Relaxed point defects in InLiSeS (Pna21)

Each is one defect in a periodic cell, named by the atoms that it adds and removes. Nearby atoms may have rearranged, and its site needn't be the most stable one. Unless it was free, the lattice is the bulk crystal's, which may come from another functional.

P in place of one S atom (In12Li12PS11Se12, charge +1), loosely relaxed in r2SCAN+rVV10:
48
Lattice="-7.0993 0 6.6357 0 -8.2261 6.6357 7.0993 8.2261 6.6357" pbc="T T T"
P 0.93 0.135 2.445
In -1.099 -0.476 3.716
Se -4.143 0.933 5.69
Se -0.613 3.024 5.69
S 2.997 5.137 5.827
Se -0.547 -5.175 5.907
Se 2.973 0.956 5.872
S -0.644 -1.056 6.023
Li 0.696 -3.017 6.511
Li -2.947 -1.075 6.689
In 4.1 3.115 6.723
In 0.564 0.991 6.785
Se -6.345 -2.218 8.981
Se 4.089 -0.991 9.03
Se 0.532 4.99 9.012
Se 3.92 7.298 9.031
S -3.146 -5.1 9.139
Se 0.642 -3.173 9.058
S -2.998 3.03 9.114
Se -2.762 -0.866 9.168
S 0.622 1.097 9.243
S 4.106 3.134 9.202
Li -4.387 -7.056 9.837
Li -0.848 -5.021 9.832
Li 2.935 1.126 9.868
Li -0.726 2.967 9.928
In 3.057 -3.14 9.987
In -3.994 -2.937 10.001
In -0.362 -1.019 10.039
Li -4.034 1.09 10.035
In 2.896 5.123 10.012
Li 6.263 2.784 10.059
S -0.6 7.08 12.303
Se 2.975 0.957 12.401
S -4.109 -3.08 12.452
S -0.496 -1.097 12.499
Se -0.577 3.158 12.461
S 3.014 5.19 12.483
Li 0.688 -3.099 13.117
Li -2.825 -1.156 13.148
Li 4.256 -1.146 13.123
Li 0.686 5.253 13.1
In -6.565 -7.424 13.281
In -3.04 -5.165 13.269
In 0.551 0.993 13.279
In 4.065 3.102 13.28
S 0.462 1.053 15.753
In -0.584 -1.071 16.481

P in place of one S atom (In12Li12PS11Se12, charge +3), loosely relaxed in r2SCAN+rVV10:
48
Lattice="-7.0993 0 6.6357 0 -8.2261 6.6357 7.0993 8.2261 6.6357" pbc="T T T"
In -0.127 -1.141 3.62
Se -0.729 -4.9 5.621
Se 2.708 0.79 5.709
Se -4.124 0.942 5.719
Se -0.639 3.091 5.836
S 2.914 5.267 5.785
S -0.732 -1.19 6.05
Li -3.102 -1.166 6.611
In 3.91 3.212 6.609
Li 0.628 -3.041 6.669
In 0.223 0.898 6.805
Se -6.561 -3.253 8.935
Se 0.79 5.312 8.933
Se 3.957 -0.859 8.965
S 3.89 3.045 9.049
S -2.949 -5.238 9.053
Se 0.472 -3.209 9.152
S -2.923 3.229 9.162
Se 4.567 7.339 9.155
Se -3.341 -0.954 9.32
S 0.264 1.067 9.27
Li -0.539 3.399 9.648
Li -4.131 -7.231 9.746
Li 6.204 3.027 9.694
Li 2.658 1.158 9.919
In 3.193 5.292 9.95
Li -0.808 -5.167 10.003
In -4.269 -3.428 9.984
In 2.964 -3.011 9.959
In -0.541 -1.108 10.113
P -5.01 0.507 10.103
Li -2.114 1.476 10.633
In -6.626 -7.084 12.255
Se -0.796 3.065 12.278
S -4.254 -3.179 12.436
Se 2.862 0.896 12.423
S 2.888 5.132 12.408
S -0.714 -0.984 12.543
Li 0.568 5.27 12.99
Li 0.611 -2.957 13.083
Li -2.992 -1.313 13.15
In 3.971 3.076 13.211
In -3.095 -5.141 13.348
Li 4.252 -1.084 13.274
In 0.482 1.069 13.356
S 0.504 1.097 15.861
In -0.704 -1.036 16.417
S -0.658 -0.996 18.907

P in place of one S atom (In12Li12PS11Se12, atomic moments summing to 0.5 μB), relaxed in r2SCAN+rVV10:
48
Lattice="-7.0993 0 6.6357 0 -8.2261 6.6357 7.0993 8.2261 6.6357" pbc="T T T"
P 0.689 1.031 2.565
In -0.523 -1.012 3.365
Se -4.154 0.966 5.725
Se -0.589 -5.117 5.75
Se -0.585 3.107 5.789
S 2.995 5.163 5.832
S -0.573 -1.107 5.863
Se 2.979 0.95 5.862
Li 0.689 -3.042 6.516
Li -2.887 -1.097 6.537
In 0.523 0.948 6.671
In 4.085 3.122 6.709
S -2.969 -5.157 9.14
Se -6.537 -3.187 9.084
Se 0.585 -3.111 9.062
Se -3.022 -0.944 9.092
Se 4.131 -0.939 9.087
S -2.958 3.134 9.126
Se 0.601 5.089 9.063
Se 4.151 7.256 9.086
S 0.515 1.05 9.151
S 4.086 3.074 9.182
Li -4.238 -7.109 9.826
Li -0.699 -5.075 9.927
Li 2.832 1.126 9.864
Li -0.666 3.028 9.855
Li 6.398 2.962 9.862
In -4.123 -3.122 9.971
In 3.002 -3.074 9.988
In -0.587 -0.995 9.976
Li -4.016 1.226 10.035
In 3.003 5.143 10
Se 2.96 0.968 12.401
Se -0.61 3.13 12.396
S -0.548 7.15 12.439
S -4.095 -3.071 12.452
S -0.55 -1.069 12.451
S 2.984 5.165 12.48
Li 0.692 -3.016 13.164
Li -2.841 -1.151 13.197
Li 4.254 -1.119 13.175
Li 0.673 5.21 13.179
In -6.568 -7.255 13.329
In -3.03 -5.144 13.279
In 0.535 0.995 13.287
In 4.1 3.111 13.286
S 0.547 1.04 15.763
In -0.54 -1.014 16.611

P in place of one S atom (In12Li12PS11Se12, charge +2, atomic moments summing to 0.5 μB), loosely relaxed in r2SCAN+rVV10:
48
Lattice="-7.0993 0 6.6357 0 -8.2261 6.6357 7.0993 8.2261 6.6357" pbc="T T T"
P 1.236 0.224 2.352
In -0.566 -1.291 3.453
Se -4.033 1.073 5.558
Se -0.516 3.15 5.719
S 3.022 5.199 5.845
S -0.59 -1.127 5.927
Se 2.983 0.985 5.885
Se -0.533 -5.108 5.967
Li -2.943 -1.028 6.341
Li 0.756 -2.985 6.565
In 0.518 0.968 6.599
In 4.081 3.16 6.767
Se -3.937 -0.869 8.846
S -2.932 3.176 9.038
S -3.009 -5.058 9.101
Se 0.652 -3.095 9.083
Se 4.104 -0.886 9.108
S 0.424 1.135 9.102
Se 0.585 5.113 9.05
Se 4.199 7.306 9.093
S 4.026 3.106 9.225
Li -4.221 -7.061 9.699
Li -0.796 -4.959 9.902
Li 2.772 1.208 9.875
Li -0.687 3.117 9.879
In -4.44 -3.285 9.992
In 3.119 -3.075 10.016
In 2.972 5.197 9.995
Li 6.235 2.773 10.106
In 0.035 -0.94 10.19
Li -3.65 1.304 10.165
S -4.089 -3.003 12.403
Se 2.906 0.962 12.421
Se -0.648 3.128 12.384
S -0.54 -1.026 12.507
S 2.969 5.181 12.475
S -0.519 7.157 12.47
In -6.394 -7.273 13.144
In -2.96 -5.053 13.199
Li 0.73 -2.993 13.189
Li -2.867 -1.104 13.208
Li 4.277 -1.082 13.191
In 4.058 3.111 13.248
Li 0.648 5.172 13.2
In 0.509 1.08 13.397
Se 0.297 4.729 15.727
S 0.525 1.049 15.854
In -0.565 -1.024 16.625

P in place of one S atom (In24Li24PS23Se24, charge -1), relaxed in r2SCAN+rVV10:
96
Lattice="-7.0993 -8.2261 -6.6357 -7.0993 8.2261 -6.6357 14.1985 0 -6.6357" pbc="T T T"
P 0.629 1.207 -17.224
In -0.447 -0.87 -16.557
Li 2.964 1.116 -16.629
In 2.972 -3.106 -16.539
S 3 -3.064 -14.055
S -7.644 -1.047 -14.053
Se -4.139 0.981 -14.117
Se 2.986 0.963 -14.081
Se -0.59 3.166 -14.076
S 3.011 5.165 -14.058
S -4.108 -3.07 -14.05
S -0.568 -1.081 -14.031
Li -9.966 -1.08 -13.353
Li 0.692 -3.002 -13.347
Li -2.868 -1.118 -13.348
Li 4.256 -1.13 -13.337
In 0.526 0.973 -13.266
Li 0.705 5.241 -13.329
In 4.143 -5.104 -13.227
In -6.561 1.016 -13.219
In -3.013 3.119 -13.206
In 4.097 3.114 -13.202
Se -6.49 -3.155 -10.81
Se 0.57 -3.136 -10.799
Se 7.688 -3.129 -10.806
Se -10.037 -0.988 -10.807
Se -2.977 -0.97 -10.802
Se 4.139 -0.964 -10.794
S 0.545 1.056 -10.765
Se 0.59 5.078 -10.79
Se 7.665 5.079 -10.779
Se 4.164 7.252 -10.791
S 0.543 -7.174 -10.734
S -2.996 -5.167 -10.745
S 4.051 -5.152 -10.741
S -6.545 1.04 -10.736
S 7.654 1.064 -10.735
S -10.04 3.091 -10.742
S -3.013 3.068 -10.724
S 4.097 3.065 -10.724
Li 2.864 -7.133 -10.033
Li -0.692 -5.228 -10.019
Li 6.333 -5.16 -9.979
Li -4.24 1.113 -10.02
Li 2.849 1.12 -10.039
Li 9.968 1.115 -10.022
Li -7.749 3.01 -10.021
Li -0.692 2.994 -10.04
Li 6.411 3.01 -10.028
In -4.081 -3.118 -9.887
In 2.986 -3.097 -9.902
In 10.112 -3.119 -9.905
In -7.629 -1.026 -9.898
In -0.549 -0.983 -9.923
In 6.566 -0.99 -9.899
In -4.095 5.129 -9.89
In 3.028 5.141 -9.903
In -0.536 7.219 -9.899
Se -4.166 -7.253 -7.523
Se -7.673 -5.103 -7.525
Se -0.592 -5.077 -7.48
Se -4.132 0.973 -7.48
Se 2.958 0.972 -7.492
Se 10.073 0.98 -7.478
Se -0.594 3.139 -7.494
Se 6.511 3.136 -7.484
Se -7.679 3.155 -7.48
S -4.085 -3.071 -7.411
S 2.991 -3.053 -7.416
S -7.627 -1.051 -7.415
S -0.549 -1.046 -7.439
S 6.554 -1.045 -7.415
S -4.092 5.173 -7.411
S -7.628 7.195 -7.41
Li -6.412 -3.029 -6.722
Li 0.682 -2.992 -6.706
Li -2.853 -1.117 -6.704
Li 4.24 -1.11 -6.71
Li 11.362 -1.112 -6.693
Li -6.407 5.248 -6.677
Li 0.685 5.222 -6.713
In -3.027 -5.165 -6.589
In -6.554 1.015 -6.581
In 0.538 1.002 -6.582
In 7.657 1.007 -6.58
In -3.007 3.116 -6.572
In 4.091 3.111 -6.589
In -6.552 -7.213 -6.382
Se 0.596 -3.119 -4.167
Se -2.954 -0.97 -4.165
Se 4.144 -0.968 -4.169
S 0.551 1.052 -4.114
S -2.997 3.067 -4.102
Li 2.857 1.116 -3.392
Li -0.688 2.995 -3.392
In -0.543 -0.987 -3.222
